Relaxed point defects in Ag2ZnSnS4 (Pc)

Each is one defect in a periodic cell, named by the atoms that it adds and removes. Nearby atoms may have rearranged, and its site needn't be the most stable one. Unless it was free, the lattice is the bulk crystal's, which may come from another functional.

S in place of one Ag atom (Ag11S25Sn6Zn6, charge +1), loosely relaxed in r2SCAN:
48
Lattice="-6.6129 6.8347 0.0039 -6.6075 0 -8.15 -6.6183 -6.8347 8.1578" pbc="T T T"
Zn -9.864 2.175 -6.178
Ag -13.263 4.505 -6.182
Ag -9.906 -0.998 -4.182
S -9.039 1.364 -4.196
Ag -9.987 5.716 -4.182
Sn -13.134 1.119 -4.114
Sn -6.662 1.198 -4.149
S -5.917 -1.128 -4.002
Zn -13.218 -2.27 -2.083
Ag -16.569 2.312 -2.092
S -5.895 2.341 -2.142
Zn -6.639 4.554 -2.093
S -9.016 4.69 -2.065
S -8.94 -2.157 -2.027
Zn -6.649 -1.915 -1.988
S -12.503 2.365 -1.912
S -10.528 2.498 -1.442
S -12.338 -1.313 -0.155
S -5.74 5.514 -0.173
Sn -16.554 -1.216 -0.051
Ag -13.284 -5.774 0.006
Sn -9.943 -1.299 -0.015
S -5.748 -1.203 -0.037
Sn -3.32 -1.187 -0.036
S -2.589 1.115 0.022
Ag -6.737 1.21 -0.043
S -15.848 1.116 0.068
Ag -13.376 0.958 0.208
S -9.261 1.066 0.176
S -15.825 -2.391 1.925
S -9.183 4.452 1.94
Zn -9.932 -4.649 2.023
S -9.203 -2.399 1.994
Ag -13.303 -2.314 1.984
Ag -6.683 -2.347 2.033
S -12.259 -4.66 2.057
S -12.251 2.167 2.136
Zn -9.928 2.245 2.125
S -5.62 2.165 2.079
S -9.05 -5.577 3.956
S -8.945 1.26 3.994
Ag -10.019 -1.085 4.065
Sn -13.254 1.162 4.1
S -12.541 -1.152 4.153
S -5.824 -1.174 4.164
Ag -9.974 -4.486 6.056
S -5.881 -4.499 6.065
S -8.942 -2.159 6.124

S in place of one Zn atom (Ag12S25Sn6Zn5, charge +2), relaxed in r2SCAN:
48
Lattice="-6.6129 6.8347 0.0039 -6.6075 0 -8.15 -6.6183 -6.8347 8.1578" pbc="T T T"
Zn -9.933 2.166 -6.067
Ag -13.344 4.449 -6.082
Ag -10.011 -1.056 -4.083
Sn -13.26 1.177 -4.061
S -8.983 1.28 -4.149
Ag -9.895 5.824 -4.093
S -5.822 -1.168 -4.016
Sn -6.58 1.11 -4.039
Ag -16.568 2.513 -2.194
Ag -10.048 2.342 -2.087
S -5.828 2.344 -2.122
Zn -6.65 4.554 -2.065
Zn -13.169 -2.209 -2.011
Zn -6.579 -2.21 -2.047
S -8.92 -2.063 -1.972
S -12.583 2.343 -2.046
S -8.973 4.648 -1.973
Ag -13.353 -5.889 -0.149
S -5.735 -1.271 -0.11
S -12.328 -1.183 -0.117
S -5.779 5.435 -0.087
Sn -16.614 -1.412 0.029
Sn -3.321 -1.228 0.009
Sn -9.9 -1.051 -0.013
S -16.1 1.102 0.027
Ag -6.649 1.125 -0.01
S -2.608 1.098 0.144
Ag -13.443 1.186 0.08
S -9.182 1.251 0.066
S -10.198 -4.832 1.76
S -12.29 -4.703 1.877
S -15.765 -2.417 2.042
Ag -6.65 -2.346 2.035
Ag -13.244 -2.217 1.975
S -9.103 -2.17 1.966
Zn -9.95 2.217 2.026
S -9.242 4.461 2.033
S -5.649 2.15 2.119
S -12.301 2.156 2.138
Ag -9.997 -1.12 3.991
S -9.072 1.253 3.977
S -8.972 -5.54 4.234
S -12.505 -1.167 4.199
S -5.92 -1.138 4.17
Sn -13.212 1.158 4.165
S -5.843 -4.448 6.113
Ag -9.896 -4.406 6.242
S -8.926 -2.076 6.163

S in place of one Zn atom (Ag12S25Sn6Zn5, charge +1, atomic moments summing to 0.7 μB), relaxed in r2SCAN:
48
Lattice="-6.6129 6.8347 0.0039 -6.6075 0 -8.15 -6.6183 -6.8347 8.1578" pbc="T T T"
Zn -9.928 2.166 -6.064
Ag -13.341 4.469 -6.091
Ag -10 -1.055 -4.066
Sn -6.579 1.111 -4.075
Sn -13.251 1.173 -4.059
S -8.984 1.292 -4.143
Ag -9.897 5.82 -4.084
S -5.825 -1.168 -4.01
Ag -16.542 2.532 -2.212
Ag -10.069 2.338 -2.084
S -5.829 2.336 -2.144
Zn -6.644 4.541 -2.072
Zn -13.161 -2.211 -2.008
Zn -6.581 -2.212 -2.047
S -12.598 2.338 -2.034
S -8.967 4.643 -1.971
S -8.914 -2.044 -1.948
Ag -13.373 -5.905 -0.178
S -5.719 -1.274 -0.119
S -12.315 -1.178 -0.117
S -5.769 5.427 -0.103
Sn -16.599 -1.409 0.018
Sn -3.315 -1.223 0.005
Sn -9.884 -1.057 0.033
S -16.125 1.068 0
Ag -6.653 1.125 -0.013
S -2.619 1.099 0.147
Ag -13.465 1.174 0.103
S -9.189 1.257 0.062
S -10.29 -4.891 1.736
S -12.373 -4.679 1.86
S -15.779 -2.419 2.037
Ag -6.628 -2.348 2.021
Ag -13.26 -2.166 1.987
S -9.089 -2.162 2
Zn -9.95 2.226 2.022
S -9.242 4.47 2.029
S -5.646 2.151 2.123
S -12.29 2.134 2.152
Ag -9.991 -1.1 4.035
S -9.054 1.279 3.965
S -8.939 -5.549 4.214
S -12.489 -1.164 4.21
S -5.91 -1.134 4.18
Sn -13.206 1.163 4.189
S -5.813 -4.437 6.125
Ag -9.899 -4.43 6.218
S -8.911 -2.097 6.16

S in place of one Sn atom (Ag12S25Sn5Zn6, charge +2), loosely relaxed in r2SCAN:
48
Lattice="-6.6129 6.8347 0.0039 -6.6075 0 -8.15 -6.6183 -6.8347 8.1578" pbc="T T T"
Zn -9.829 2.262 -6.177
S -12.179 2.224 -5.991
Ag -13.273 4.509 -6
S -8.756 1.255 -4.216
S -6.609 1.266 -4.085
Ag -10.137 5.837 -4.081
Ag -9.976 -0.994 -4.032
S -5.971 -0.952 -4.037
Sn -13.227 1.19 -4.047
S -6.034 2.174 -2.408
Ag -9.899 2.229 -2.212
Ag -16.611 2.374 -2.157
Zn -6.613 -2.183 -2.067
S -12.429 2.422 -2.117
Zn -6.739 4.859 -2.107
Zn -13.225 -2.263 -2.02
S -8.952 -2.152 -1.98
S -9.024 4.663 -2.02
S -12.366 -1.286 -0.095
S -5.734 -1.298 -0.125
S -5.743 5.385 -0.122
Sn -16.549 -1.221 -0.006
Sn -9.945 -1.189 -0.003
Sn -3.329 -1.219 0.011
S -15.927 1.129 0.049
Ag -13.338 1.14 -0.034
Ag -13.292 -5.868 0.052
S -9.234 1.141 0.059
S -2.625 1.115 0.056
Ag -6.766 0.931 0.336
Zn -9.738 -4.616 2.013
Ag -13.282 -2.405 1.966
S -9.271 -2.361 2.017
S -15.824 -2.328 2.042
Ag -6.724 -2.289 2.041
Zn -9.941 2.233 2.01
S -9.212 4.477 2.009
S -12.294 2.193 2.09
S -12.416 -4.817 2.353
S -9.02 1.287 3.935
S -9.023 -5.571 3.967
S -12.513 -1.134 4.115
Ag -9.979 -1.058 4.148
Sn -13.21 1.199 4.078
S -5.879 -1.119 4.204
Ag -10.053 -4.559 6.069
S -5.92 -4.523 6.119
S -8.985 -2.232 6.191

S in place of one Sn atom (Ag12S25Sn5Zn6, charge +1, atomic moments summing to 0.7 μB), loosely relaxed in r2SCAN:
48
Lattice="-6.6129 6.8347 0.0039 -6.6075 0 -8.15 -6.6183 -6.8347 8.1578" pbc="T T T"
Ag -13.302 4.437 -6.161
Zn -9.843 2.25 -6.147
S -12.189 2.154 -5.984
S -8.782 1.343 -4.232
S -6.558 1.393 -4.085
S -12.469 5.39 -4.061
Ag -10.083 5.734 -4.131
Ag -9.903 -0.979 -4.024
Sn -13.21 1.166 -4.007
S -5.993 2.407 -2.422
Ag -9.886 2.264 -2.181
Zn -6.535 -2.352 -2.11
Zn -13.219 -2.219 -2.068
Ag -16.61 2.382 -2.078
Zn -6.683 4.745 -2.144
S -8.903 -2.157 -1.97
S -12.429 2.243 -1.995
S -8.988 4.666 -1.997
S -5.718 -1.358 -0.167
S -5.764 5.489 -0.158
S -12.339 -1.259 -0.149
Sn -16.578 -1.188 -0.027
Sn -9.923 -1.205 -0.008
Sn -3.321 -1.211 0
S -2.667 1.132 0.049
Ag -13.345 -5.776 0.055
Ag -13.413 1.096 0.1
S -9.222 1.127 0.1
S -15.958 1.153 0.122
Ag -6.804 0.774 0.473
S -9.263 -2.389 2.009
S -15.812 -2.345 1.962
Ag -6.723 -2.267 2.001
Ag -13.287 -2.215 1.963
Zn -9.948 2.227 2.037
S -9.225 4.473 2.003
Zn -9.973 -4.619 2.092
S -12.295 2.214 2.115
S -12.453 -4.625 2.275
S -9.075 -5.613 3.981
S -9.009 1.316 3.983
S -12.514 -1.056 4.125
Ag -9.982 -1.04 4.075
Sn -13.26 1.244 4.091
S -5.841 -1.134 4.155
Ag -10.018 -4.493 6.061
S -5.936 -4.472 6.115
S -8.977 -2.158 6.156

Ag in place of one S atom (Ag13S23Sn6Zn6, charge +1), loosely relaxed in r2SCAN:
48
Lattice="-6.6129 6.8347 0.0039 -6.6075 0 -8.15 -6.6183 -6.8347 8.1578" pbc="T T T"
Zn -9.896 2.209 -6.05
S -12.258 2.266 -5.99
Ag -13.364 4.646 -6.022
S -8.937 1.275 -4.181
Ag -10.064 5.705 -4.155
Ag -9.962 -1.04 -4.072
S -5.941 -1.035 -3.969
Sn -13.246 1.181 -4.048
Sn -6.488 1.37 -3.78
Ag -10.019 2.24 -2.158
Zn -6.859 5.259 -2.151
Zn -13.187 -2.255 -2.079
Zn -6.644 -2.238 -2.141
Ag -16.662 2.313 -2.115
S -12.54 2.361 -2.069
S -8.988 -2.205 -2.004
S -9.032 4.67 -2.007
Ag -5.727 2.835 -1.606
S -5.776 -1.274 -0.192
S -5.673 5.074 -0.188
S -12.368 -1.293 -0.14
Sn -16.475 -1.249 -0.021
Sn -9.954 -1.213 -0.045
Sn -3.379 -1.225 0.003
S -15.912 1.089 0.036
Ag -13.368 1.069 -0.001
S -9.24 1.123 0.048
Ag -13.247 -6.058 0.064
S -2.59 1.062 0.145
Ag -6.797 0.905 0.424
Ag -13.231 -2.532 1.924
S -9.249 -2.402 1.944
Zn -10.007 -4.632 1.97
S -15.772 -2.398 1.972
Ag -6.725 -2.204 1.969
Zn -9.95 2.201 1.995
S -12.295 2.255 2.006
S -9.259 4.446 1.978
S -12.298 -4.862 2.109
S -9.067 -5.584 3.899
S -9.055 1.28 3.939
S -12.553 -1.063 4.038
Ag -10.008 -1.084 3.99
Sn -13.26 1.274 3.96
S -5.896 -1.129 4.143
S -5.985 -4.566 6.076
S -8.95 -2.145 6.093
Ag -9.471 -4.587 6.17

Ag in place of one S atom (Ag13S23Sn6Zn6, charge -1), loosely relaxed in r2SCAN:
48
Lattice="-6.6129 6.8347 0.0039 -6.6075 0 -8.15 -6.6183 -6.8347 8.1578" pbc="T T T"
Zn -9.989 2.25 -6.341
Ag -13.188 4.503 -6.088
S -9.093 1.289 -4.36
Sn -12.996 1.388 -4.315
Ag -10.026 -1.086 -4.076
S -6.031 -1.123 -3.978
Ag -10.135 5.666 -4.034
Sn -6.653 1.301 -3.804
Ag -10.12 2.212 -2.26
Ag -16.574 2.299 -2.155
Zn -6.619 -2.342 -2.088
Zn -13.238 -2.2 -2.086
S -8.979 -2.164 -1.972
S -12.589 2.309 -1.964
S -8.936 4.557 -1.989
Zn -6.681 4.966 -2.009
Ag -5.812 2.355 -1.477
S -12.409 -1.353 -0.087
S -5.691 -1.412 -0.14
S -5.746 5.76 -0.12
Sn -3.283 -1.307 0.017
Sn -16.556 -1.154 0.02
Sn -10.001 -1.244 -0.01
S -2.477 0.972 0.045
Ag -13.205 -5.547 0.114
Ag -13.334 1.045 0.07
S -9.357 1.092 0.07
S -15.866 1.156 0.091
Ag -6.989 0.594 0.504
S -5.512 2.54 0.944
Zn -9.958 -4.625 2.04
Ag -13.31 -2.437 2.029
S -9.233 -2.395 1.983
S -15.82 -2.347 1.992
S -9.175 4.398 2.005
Ag -6.692 -2.175 2.072
S -12.326 2.211 2.105
Zn -9.974 2.164 2.099
S -12.257 -4.721 2.258
S -8.983 1.273 3.947
S -9.059 -5.645 3.953
Ag -9.977 -1.015 4.031
S -12.519 -1.126 4.15
Sn -13.241 1.206 4.072
S -5.932 -1.126 4.209
S -5.919 -4.464 6.061
Ag -9.554 -4.543 6.158
S -9.006 -2.12 6.171

Ag in place of one S atom (Ag13S23Sn6Zn6, charge -3), relaxed in r2SCAN:
48
Lattice="-6.6129 6.8347 0.0039 -6.6075 0 -8.15 -6.6183 -6.8347 8.1578" pbc="T T T"
Zn -10.351 2.368 -6.728
Ag -13.289 4.695 -6.162
S -9.031 3.773 -5.58
Ag -9.386 1.703 -4.196
Ag -9.924 5.693 -4.203
Sn -12.003 1.144 -4.086
Sn -6.815 1.061 -4.072
S -5.809 -1.219 -3.952
Ag -9.933 -1.016 -4.023
Ag -16.652 2.186 -2.423
S -5.816 2.327 -2.161
Zn -6.649 -2.297 -2.112
Zn -13.377 -2.228 -2.082
S -8.993 -2.103 -1.96
S -12.778 2.274 -2.026
Zn -6.555 4.54 -2.016
S -8.96 4.564 -1.957
Ag -10.347 2.496 -1.592
S -5.755 -1.346 -0.153
Ag -6.777 1.008 -0.244
S -5.673 5.517 -0.17
S -12.398 -1.357 -0.106
S -2.566 1.065 -0.058
S -15.874 1.532 -0.097
Sn -9.979 -1.218 0.049
Sn -3.337 -1.226 -0.026
Ag -13.193 -5.803 0.067
Ag -13.461 0.952 0.126
S -9.276 1.099 0.146
Sn -16.353 -0.975 0.383
Zn -9.887 -4.51 1.93
S -5.951 2.187 1.85
Ag -13.238 -2.492 2.022
Ag -6.776 -2.329 1.973
S -9.26 4.528 2.015
S -9.296 -2.244 2.118
S -12.256 2.154 2.093
S -12.17 -4.823 2.157
Zn -9.902 2.171 2.198
S -9.012 -5.605 3.847
S -8.687 1.377 3.866
S -5.992 -1.256 4.14
Sn -13.216 1.155 4.078
S -12.488 -1.151 4.173
Ag -9.965 -0.673 4.391
Ag -9.916 -4.418 5.929
S -5.954 -4.482 6.066
S -9.032 -2.099 6.292

Ag in place of one S atom (Ag13S23Sn6Zn6, charge -2, atomic moments summing to 0.6 μB), loosely relaxed in r2SCAN:
48
Lattice="-6.6129 6.8347 0.0039 -6.6075 0 -8.15 -6.6183 -6.8347 8.1578" pbc="T T T"
Zn -9.971 2.214 -6.374
Ag -13.203 4.46 -6.193
S -9.148 1.285 -4.391
Sn -13.052 1.441 -4.312
Ag -10.06 -1.086 -4.097
S -5.985 -1.294 -4.043
Ag -10.092 5.634 -4.01
Sn -6.699 1.15 -3.722
Ag -10.135 2.249 -2.278
Zn -6.592 -2.391 -2.11
Zn -13.233 -2.163 -2.085
Ag -16.588 2.317 -2.104
S -8.971 -2.142 -1.977
S -8.871 4.53 -1.988
Zn -6.512 4.727 -2.028
S -12.612 2.252 -1.931
Ag -5.757 2.332 -1.504
S -5.677 -1.406 -0.177
S -12.397 -1.361 -0.065
Sn -3.255 -1.303 -0.037
Sn -9.99 -1.232 -0.007
Sn -16.593 -1.142 0.046
S -2.444 0.975 -0.019
Ag -13.185 -5.448 0.148
Ag -13.34 1.029 0.143
S -9.368 1.108 0.09
S -15.873 1.17 0.135
Ag -6.991 0.595 0.485
S -5.46 2.515 0.897
S -15.811 -2.361 1.976
S -9.237 -2.397 1.98
S -9.182 4.414 1.989
Zn -10.015 -4.626 2.08
Ag -13.296 -2.43 2.078
Ag -6.693 -2.11 2.052
Zn -9.991 2.195 2.125
S -12.335 2.29 2.112
S -12.297 -4.727 2.35
S -9.069 -5.64 3.96
Ag -9.999 -1.027 4.029
S -9.038 1.281 3.977
Sn -13.242 1.225 4.069
S -12.53 -1.088 4.156
S -5.959 -1.073 4.206
Ag -9.593 -4.474 6.114
S -5.934 -4.414 6.062
S -8.993 -2.063 6.194
S -12.372 -0.991 8.011

Ag in place of one Zn atom (Ag13S24Sn6Zn5, charge -1), relaxed in r2SCAN:
48
Lattice="-6.6129 6.8347 0.0039 -6.6075 0 -8.15 -6.6183 -6.8347 8.1578" pbc="T T T"
Ag -13.286 4.542 -6.152
Zn -9.939 2.208 -6.125
S -9.119 1.27 -4.163
Ag -9.999 -1.124 -4.08
Sn -13.237 1.197 -4.062
Sn -6.697 1.2 -4.099
Ag -10.012 5.712 -4.106
S -5.935 -1.11 -3.991
Zn -6.622 -2.214 -2.069
S -5.931 2.33 -2.094
Ag -16.553 2.356 -2.057
S -12.535 2.375 -2.074
Ag -10.011 2.375 -2.074
Zn -6.596 4.585 -2.067
Zn -13.223 -2.243 -2.018
S -8.951 -2.123 -1.963
S -8.943 4.683 -1.98
S -12.307 -1.31 -0.102
S -5.721 -1.291 -0.137
Sn -16.521 -1.198 -0.058
S -5.718 5.525 -0.145
Ag -13.303 -5.764 -0.012
Sn -3.314 -1.197 -0.011
Sn -9.897 -1.147 0.034
S -15.763 1.049 -0.032
Ag -13.258 1.055 0.047
Ag -6.701 1.09 0.024
S -2.621 1.112 0.103
S -9.235 1.191 0.06
Ag -9.972 -4.597 2.017
S -15.865 -2.386 1.958
Ag -13.334 -2.253 2.045
Ag -6.633 -2.295 2.019
S -9.136 -2.215 2.008
Zn -9.951 2.21 2.016
S -9.217 4.456 1.981
S -12.463 -4.64 2.09
S -12.278 2.16 2.143
S -5.673 2.173 2.1
S -9.03 1.328 3.957
S -8.99 -5.643 4.077
Ag -9.956 -1.055 4.109
Sn -13.239 1.163 4.145
S -12.473 -1.139 4.192
S -5.919 -1.115 4.205
Ag -10.014 -4.562 6.095
S -5.851 -4.463 6.09
S -8.952 -2.246 6.143

Ag in place of one Sn atom (Ag13S24Sn5Zn6, charge -3), relaxed in r2SCAN:
48
Lattice="-6.6129 6.8347 0.0039 -6.6075 0 -8.15 -6.6183 -6.8347 8.1578" pbc="T T T"
Zn -10.005 2.152 -6.057
Ag -13.249 4.519 -6.116
S -9.176 1.3 -4.182
Ag -9.961 -1.039 -4.115
Ag -6.671 1.134 -4.073
Sn -13.192 1.194 -4.057
Ag -10.056 5.711 -4.058
S -5.901 -1.253 -4.012
Zn -6.542 -2.242 -2.147
Ag -16.597 2.322 -2.061
Ag -10.001 2.387 -2.137
S -5.861 2.422 -2.061
Zn -13.239 -2.229 -2.028
S -8.939 -2.178 -1.974
S -12.564 2.294 -2.008
Zn -6.55 4.532 -1.973
S -8.919 4.705 -1.944
Ag -6.712 1.141 -0.152
S -12.327 -1.313 -0.105
S -5.725 -1.305 -0.15
S -5.732 5.633 -0.087
Sn -16.56 -1.194 0.043
Sn -9.917 -1.199 -0.019
Sn -3.317 -1.165 -0.008
Ag -13.288 -5.652 0.122
Ag -13.285 1.037 0.098
S -15.794 1.11 0.082
S -9.259 1.128 0.062
S -2.609 1.138 0.099
Zn -10.024 -4.582 1.962
S -15.82 -2.403 1.977
S -9.162 -2.349 1.974
Ag -6.639 -2.279 1.991
S -5.755 2.081 2.03
Zn -9.907 2.208 2.01
S -9.215 4.443 1.968
S -12.226 -4.616 2.073
Ag -13.284 -2.387 2.073
S -12.25 2.174 2.127
S -9.057 -5.541 3.922
S -9.024 1.276 3.96
Ag -10.023 -1.096 4.07
Sn -13.283 1.189 4.089
S -12.547 -1.101 4.209
S -5.934 -1.149 4.192
Ag -10.02 -4.497 6.076
S -5.924 -4.473 6.065
S -8.964 -2.133 6.192

Ag in place of one Sn atom (Ag13S24Sn5Zn6, charge -2, atomic moments summing to 0.8 μB), relaxed in r2SCAN:
48
Lattice="-6.6129 6.8347 0.0039 -6.6075 0 -8.15 -6.6183 -6.8347 8.1578" pbc="T T T"
Zn -9.998 2.157 -6.077
Ag -13.219 4.585 -6.035
S -9.155 1.284 -4.209
Ag -9.961 -1.059 -4.112
Sn -13.219 1.194 -4.056
Ag -6.661 1.214 -4.08
Ag -10.046 5.726 -4.085
S -5.896 -1.144 -3.937
Zn -6.572 -2.242 -2.11
Ag -16.604 2.321 -2.058
Ag -9.991 2.348 -2.149
Zn -13.233 -2.228 -2.03
S -8.953 -2.178 -1.971
S -12.552 2.318 -2.031
S -5.857 2.371 -2.042
Zn -6.579 4.507 -2.006
S -8.939 4.68 -1.964
S -12.331 -1.308 -0.103
S -5.726 -1.304 -0.129
Ag -6.674 1.124 -0.074
S -5.75 5.583 -0.097
Sn -16.561 -1.197 0.034
Sn -9.919 -1.194 -0.009
Sn -3.313 -1.178 -0.012
Ag -13.306 -5.701 0.103
Ag -13.284 1.047 0.072
S -15.8 1.104 0.077
S -9.237 1.128 0.063
S -2.624 1.134 0.078
S -12.232 -4.641 2.035
Zn -10.008 -4.583 1.958
S -15.831 -2.4 1.983
S -9.171 -2.357 1.98
Ag -6.647 -2.295 2.004
Zn -9.907 2.213 2.004
S -9.194 4.453 1.969
Ag -13.292 -2.4 2.063
S -12.25 2.167 2.118
S -5.755 2.177 2.069
S -9.049 -5.551 3.915
S -9.041 1.278 3.96
Ag -10.02 -1.099 4.072
Sn -13.269 1.177 4.082
S -12.548 -1.128 4.2
S -5.929 -1.134 4.188
Ag -10.009 -4.492 6.037
S -5.929 -4.479 6.062
S -8.965 -2.145 6.192

Zn in place of one S atom (Ag12S23Sn6Zn7, charge +2), loosely relaxed in r2SCAN:
48
Lattice="-6.6129 6.8347 0.0039 -6.6075 0 -8.15 -6.6183 -6.8347 8.1578" pbc="T T T"
S -9.183 4.368 -6.031
Ag -13.288 4.478 -5.979
Zn -10.051 2.135 -5.931
Sn -6.592 1.161 -4.516
S -9.013 1.233 -4.126
Ag -9.936 -1.116 -4.029
Sn -13.233 1.186 -4.047
Ag -10.066 5.749 -4.014
S -5.929 -1.141 -3.916
S -5.922 2.337 -2.386
Zn -13.159 -2.169 -2.052
S -12.487 2.366 -2.076
Zn -6.685 4.498 -2.051
Zn -6.605 -2.228 -2.004
Ag -9.919 2.311 -2.02
S -8.982 4.686 -1.955
S -8.938 -2.218 -1.92
Ag -16.372 2.253 -1.924
Ag -6.617 1.138 -0.216
S -5.763 -1.304 -0.076
S -12.269 -1.467 -0.038
Ag -12.618 1.009 -0.02
S -5.802 5.455 -0.027
Sn -16.584 -1.387 0.14
Sn -3.364 -1.3 0.052
Sn -9.835 -1.213 0.052
S -9.172 1.109 0.137
S -2.924 1.104 0.174
S -16.656 1.116 0.337
Zn -12.295 -6.048 1.086
S -9.204 4.43 2.045
Zn -9.241 -4.52 2.073
S -9.176 -2.288 2.134
Ag -6.641 -2.25 2.073
Ag -13.387 -1.911 2.088
S -5.747 2.107 2.067
S -12.261 2.206 2.126
Zn -9.89 2.2 2.067
S -8.922 -5.622 4.009
S -9.041 1.28 4.035
Sn -13.109 1.13 4.104
S -5.862 -1.109 4.215
S -12.437 -1.182 4.264
Ag -9.937 -1.054 4.287
Ag -10.051 -4.497 5.996
S -5.746 -4.432 6.032
S -8.903 -2.185 6.305
Ag -7.483 -5.164 7.435

Zn in place of one S atom (Ag12S23Sn6Zn7, charge -2), loosely relaxed in r2SCAN:
48
Lattice="-6.6129 6.8347 0.0039 -6.6075 0 -8.15 -6.6183 -6.8347 8.1578" pbc="T T T"
S -9.325 4.288 -6.372
Ag -13.419 4.844 -6.182
Zn -10.258 1.819 -6.071
Ag -9.983 -0.311 -4.274
Ag -9.857 5.762 -4.271
Sn -13.288 1.287 -4.035
Zn -9.055 2.023 -3.977
S -5.734 -1.215 -3.948
Sn -6.61 1.096 -3.856
S -8.596 4.001 -3.003
Zn -6.418 4.361 -2.292
S -9.043 -1.875 -2.12
Ag -9.953 -4.267 -1.973
Zn -13.185 -2.178 -2.05
Zn -6.66 -2.093 -2.003
S -5.433 2.306 -2.022
S -12.675 2.423 -1.979
Ag -10.217 2.717 -1.575
S -5.813 5.542 -0.323
Sn -3.336 -1.542 -0.137
S -12.343 -1.271 -0.083
Sn -16.617 -1.237 -0.092
S -5.871 -1.155 -0.065
Ag -6.704 1.255 -0.124
Sn -9.924 -1.098 -0.012
S -15.863 1.097 0.062
Ag -13.36 -5.76 0.236
S -2.646 0.88 0.224
Ag -13.323 1.081 0.159
S -9.254 1.232 0.243
Ag -13.418 -2.519 1.917
S -9.182 -2.395 1.895
Zn -9.933 -4.648 2.011
Ag -6.647 -2.206 2.07
S -5.931 2.325 2.083
S -12.201 -4.735 2.227
S -12.248 2.259 2.162
Zn -9.89 2.398 2.235
S -2.713 -2.201 2.262
S -8.961 -5.559 3.957
S -12.425 -1.104 4.012
Ag -9.908 -1.113 3.968
Sn -13.166 1.186 4.115
S -9.102 1.299 4.118
S -5.882 -1.006 4.211
S -5.914 -4.461 6.136
S -8.918 -2.133 6.089
Ag -9.527 -4.612 6.281

Zn in place of one S atom (Ag12S23Sn6Zn7, charge -4), loosely relaxed in r2SCAN:
48
Lattice="-6.6129 6.8347 0.0039 -6.6075 0 -8.15 -6.6183 -6.8347 8.1578" pbc="T T T"
Ag -13.492 4.82 -6.222
Zn -10.299 1.581 -6.147
S -9.072 3.661 -6.109
Ag -9.815 5.602 -4.501
Zn -8.947 2.293 -4.196
Ag -9.977 -0.112 -4.063
Sn -13.349 1.213 -4.09
Sn -6.579 1.19 -4.097
S -5.747 -1.157 -4.03
S -8.858 4.053 -2.651
Zn -6.629 4.337 -2.212
Ag -9.969 -4.156 -2.139
Zn -6.639 -2.067 -2.09
S -9.02 -1.773 -2.083
S -5.538 2.282 -2.117
S -12.745 2.428 -2.1
Zn -13.335 -2.204 -2.032
Ag -10.293 1.889 -2.022
S -5.961 5.465 -0.33
S -5.773 -1.235 -0.152
Ag -6.76 1.141 -0.203
S -12.301 -1.29 -0.102
S -15.7 1.453 -0.113
Sn -9.796 5.036 0.033
Ag -13.349 -5.794 0.147
Sn -9.878 -1.083 0.069
S -2.66 0.708 0.142
Ag -13.264 1.035 0.1
S -9.307 1.29 0.24
Sn -16.671 -1.029 0.4
Zn -9.704 -4.54 1.886
Ag -13.247 -2.611 1.856
S -11.977 -4.809 2.046
Ag -6.647 -2.159 1.99
S -5.946 2.224 2.028
S -9.185 -2.249 2.079
S -12.283 2.245 2.159
Zn -9.944 2.44 2.298
S -2.716 -2.191 2.603
S -8.985 -5.619 3.888
S -12.497 -1.171 4.043
Sn -13.198 1.132 4.101
S -9.16 1.186 4.073
S -5.946 -1.07 4.232
Ag -9.996 -1.231 4.346
S -5.924 -4.469 6.083
Ag -9.624 -4.646 6.265
S -8.993 -2.174 6.414

Zn in place of one S atom (Ag12S23Sn6Zn7, charge +1, atomic moments summing to 0.7 μB), loosely relaxed in r2SCAN:
48
Lattice="-6.6129 6.8347 0.0039 -6.6075 0 -8.15 -6.6183 -6.8347 8.1578" pbc="T T T"
S -9.164 4.264 -5.993
Ag -13.211 4.513 -6.035
Zn -10.033 2.116 -5.88
Sn -6.634 1.174 -4.503
Ag -9.919 -1.213 -4.053
Sn -13.23 1.18 -4.051
S -9.049 1.151 -4.069
Ag -10.067 5.686 -4.093
S -5.935 -1.134 -3.909
S -5.962 2.344 -2.36
Zn -13.226 -2.234 -2.113
S -12.479 2.365 -2.084
Zn -6.594 -2.224 -2.006
Ag -9.902 2.343 -2.013
Zn -6.632 4.55 -1.97
S -8.952 4.712 -1.958
S -8.92 -2.194 -1.905
Ag -16.419 2.284 -1.917
Ag -6.615 1.129 -0.198
S -12.277 -1.512 -0.082
S -5.749 -1.322 -0.069
Ag -12.648 0.955 -0.067
S -5.644 5.504 -0.024
Sn -3.345 -1.317 0.055
Sn -16.295 -1.174 0.144
Sn -9.853 -1.21 0.055
S -9.183 1.112 0.132
S -2.91 1.073 0.214
S -10.255 -5.348 0.416
Zn -12.34 -6.043 1.094
Ag -13.382 -2.022 2.042
S -9.16 4.388 2.027
Ag -6.618 -2.281 2.087
S -5.739 2.104 2.071
S -12.26 2.169 2.079
Zn -9.888 2.17 2.076
Zn -9.359 -4.324 2.165
S -9.143 -2.111 2.196
S -8.964 -5.647 3.948
Sn -13.156 1.093 4.041
S -9.035 1.308 4.068
S -12.457 -1.206 4.242
S -5.839 -1.105 4.216
Ag -9.964 -1.004 4.421
S -5.771 -4.473 5.947
Ag -10.098 -4.615 6
S -8.909 -2.374 6.206
Ag -7.503 -5.192 7.387
